Relaxed surfaces of CeNiGe3 (I4mm)

Miller indices refer to the conventional cell with roughly a = 4.3 Å, c = 9.5 Å. A slab's termination, or an adsorbate's site, needn't be the most stable one. Unless it was free, the lattice is the bulk crystal's, which may come from another functional.

A (100) slab (4 Ce, 12 Ge and 4 Ni atoms, net moment 3.6 μB), relaxed in RPBE:
20
Lattice="4.4361 0 0 0 9.7367 0 0 0 22.2341" pbc="T T F"
Ge 2.218 2.446 7.675
Ge 0 4.023 7.708
Ge 2.218 7.331 7.755
Ni 0 6.384 8.023
Ce 0 9.72 8.028
Ni 2.218 1.62 10.014
Ge 0 2.543 9.956
Ce 2.218 4.878 10
Ge 2.218 9.012 10.008
Ge 0 7.416 10.067
Ce 0 0.01 12.234
Ge 2.218 2.548 12.167
Ge 0 4.143 12.227
Ni 0 6.489 12.22
Ge 2.218 7.411 12.278
Ni 2.218 1.516 14.211
Ce 2.218 4.852 14.206
Ge 0 2.462 14.479
Ge 2.218 8.891 14.526
Ge 0 7.315 14.559

A (100) slab with H added as an adsorbate (8 Ce, 24 Ge, 1 H and 8 Ni atoms, net moment 5.3 μB), relaxed in RPBE with the first 20 atoms held:
41
Lattice="8.8722 0 0 0 9.7367 0 0 0 22.2341" pbc="T T F"
Ge 2.218 2.446 6.425
Ge 6.654 2.446 6.425
Ge 0 4.023 6.458
Ge 4.436 4.023 6.458
Ge 2.218 7.331 6.505
Ge 6.654 7.331 6.505
Ni 0 6.384 6.773
Ni 4.436 6.384 6.773
Ce 0 9.72 6.778
Ce 4.436 9.72 6.778
Ge 0 2.543 8.706
Ge 4.436 2.543 8.706
Ni 2.218 1.62 8.764
Ni 6.654 1.62 8.764
Ce 2.218 4.878 8.75
Ce 6.654 4.878 8.75
Ge 0 7.416 8.817
Ge 4.436 7.416 8.817
Ge 2.218 9.012 8.758
Ge 6.654 9.012 8.758
Ce 4.436 0.022 10.946
Ge 2.195 2.553 10.926
Ge 6.677 2.553 10.926
Ge 4.436 4.133 10.917
Ce 0 0.021 10.985
Ge 0 4.144 10.987
Ni 0 6.485 10.963
Ni 4.436 6.484 10.967
Ge 2.216 7.409 11.043
Ge 6.656 7.409 11.042
Ni 2.226 1.551 13.005
Ni 6.647 1.551 13.005
Ce 2.277 4.832 12.977
Ce 6.596 4.832 12.977
Ge 0 2.482 13.233
Ge 0 7.332 13.289
Ge 4.436 7.36 13.287
Ge 2.216 8.912 13.274
Ge 6.657 8.912 13.274
Ge 4.436 2.283 13.448
H 4.436 4.011 13.887

A (100) slab with CH3 added as an adsorbate (1 C, 8 Ce, 24 Ge, 3 H and 8 Ni atoms, net moment 3.4 μB), relaxed in RPBE with the first 20 atoms held:
44
Lattice="8.8722 0 0 0 9.7367 0 0 0 22.2341" pbc="T T F"
Ge 2.218 2.446 6.425
Ge 6.654 2.446 6.425
Ge 0 4.023 6.458
Ge 4.436 4.023 6.458
Ge 2.218 7.331 6.505
Ge 6.654 7.331 6.505
Ni 0 6.384 6.773
Ni 4.436 6.384 6.773
Ce 0 9.72 6.778
Ce 4.436 9.72 6.778
Ge 0 2.543 8.706
Ge 4.436 2.543 8.706
Ni 2.218 1.62 8.764
Ni 6.654 1.62 8.764
Ce 2.218 4.878 8.75
Ce 6.654 4.878 8.75
Ge 0 7.416 8.817
Ge 4.436 7.416 8.817
Ge 2.218 9.012 8.758
Ge 6.654 9.012 8.758
Ge 2.218 2.534 10.928
Ge 6.654 2.577 10.898
Ge 0.012 4.143 10.968
Ge 4.424 4.143 10.968
Ni 4.444 6.487 10.969
Ni 8.865 6.487 10.969
Ge 2.218 7.424 11.013
Ge 6.654 7.41 10.991
Ce 4.496 9.719 11.06
Ce 8.812 9.719 11.06
Ni 6.655 1.529 12.927
Ce 6.654 4.862 12.934
Ni 2.218 1.492 12.968
Ce 2.218 4.892 12.962
Ge 0.004 2.463 13.209
Ge 4.432 2.463 13.208
Ge 4.475 7.31 13.299
Ge 8.833 7.31 13.299
Ge 2.218 8.848 13.275
Ge 6.654 8.962 13.673
C 6.653 8.965 15.713
H 6.655 7.946 16.118
H 5.755 9.497 16.056
H 7.548 9.501 16.057

A (100) slab (8 Ce, 24 Ge and 8 Ni atoms, net moment 5.5 μB), relaxed in RPBE with the first 20 atoms held:
40
Lattice="8.8722 0 0 0 9.7367 0 0 0 22.2341" pbc="T T F"
Ge 2.218 2.446 6.425
Ge 6.654 2.446 6.425
Ge 0 4.023 6.458
Ge 4.436 4.023 6.458
Ge 2.218 7.331 6.505
Ge 6.654 7.331 6.505
Ni 0 6.384 6.773
Ni 4.436 6.384 6.773
Ce 0 9.72 6.778
Ce 4.436 9.72 6.778
Ge 0 2.543 8.706
Ge 4.436 2.543 8.706
Ni 2.218 1.62 8.764
Ni 6.654 1.62 8.764
Ce 2.218 4.878 8.75
Ce 6.654 4.878 8.75
Ge 0 7.416 8.817
Ge 4.436 7.416 8.817
Ge 2.218 9.012 8.758
Ge 6.654 9.012 8.758
Ge 6.654 2.548 10.918
Ge 2.218 2.551 10.918
Ce 4.438 0.013 10.98
Ce 8.871 0.013 10.98
Ge 4.437 4.141 10.973
Ge 8.871 4.141 10.973
Ni 0 6.486 10.965
Ni 4.436 6.486 10.965
Ge 2.218 7.416 11.039
Ge 6.654 7.412 11.042
Ni 2.218 1.521 12.966
Ni 6.654 1.524 12.968
Ce 2.218 4.865 12.956
Ce 6.654 4.859 12.953
Ge 0.002 2.457 13.228
Ge 4.434 2.457 13.228
Ge 4.438 7.331 13.298
Ge 8.87 7.331 13.298
Ge 2.218 8.891 13.288
Ge 6.654 8.896 13.281
